Relaxed structures: Ti2Cr2C3

Films of Ti2Cr2C3 were cut with (001) or (110) faces. Each has the bulk's composition, and bare surfaces. Indices refer to the conventional cell of the ordered crystal (C2/m). The in-plane lattice was held at the bulk's, and all atoms relaxed.

Ti2Cr2C3 (C2/m), relaxed in PBEsol:
{"group": "C2/m", "cell": {"a": 10.047, "b": 2.944, "c": 5.055, "beta": 107.69}, "sites": [["C", "2a", 0, 0, 0], ["C", "4i", 0.2427, 0, 0.743], ["Cr", "4i", 0.1509, 0, 0.3409], ["Ti", "4i", 0.1158, 0.5, 0.8538]]}

The (001) surface of Ti2Cr2C3 (C2/m), 9.6 Å film, spin-polarized, relaxed in PBEsol:
14
Lattice="2.9436 0 0 -1.4718 5.0234 0 0 0 21.0996" pbc="T T F"
Cr 1.472 2.473 6.588
C 0 1.304 6.802
Ti 0 4.91 7.479
C 1.472 3.49 8.118
Ti 0 2.131 8.911
C 1.472 0.672 9.391
Cr 1.472 4.481 9.781
Cr 1.472 0.957 11.319
C 1.472 4.767 11.708
Ti 0 3.308 12.189
C 1.472 1.949 12.982
Ti 0 0.529 13.621
C 0 4.134 14.298
Cr 1.472 2.965 14.512

The (110) surface of Ti2Cr2C3 (C2/m), 11.3 Å film, relaxed in PBEsol:
28
Lattice="5.0549 0 0 -1.5264 5.007 0 0 0 23.6025" pbc="T T F"
Ti -0.472 4.319 6.64
C 2.969 3.18 6.9
Cr 1.384 2.227 7.393
C 0.063 0.855 7.479
Cr 2.278 4.541 8.023
C 0.515 3.657 8.271
Ti 3.97 2.297 8.614
Ti 1.132 0.239 9.333
C 3.015 3.948 9.7
Cr 1.262 3.099 9.959
C -0.004 1.728 10.391
Cr 3.791 0.346 10.811
C 0.517 4.508 11.086
Ti 3.967 3.224 11.466
Ti 1.088 1.102 12.136
C 3.012 4.825 12.516
Cr 1.264 3.981 12.792
C 0.004 2.598 13.211
Cr 3.793 1.227 13.643
C 2.04 0.379 13.902
Ti -1.132 4.088 14.269
Ti 1.085 2.029 14.989
C 4.54 0.669 15.331
Cr 1.25 4.792 15.579
C -0.063 3.471 16.124
Cr 3.671 2.099 16.209
C 2.086 1.146 16.702
Ti 0.472 0.008 16.962
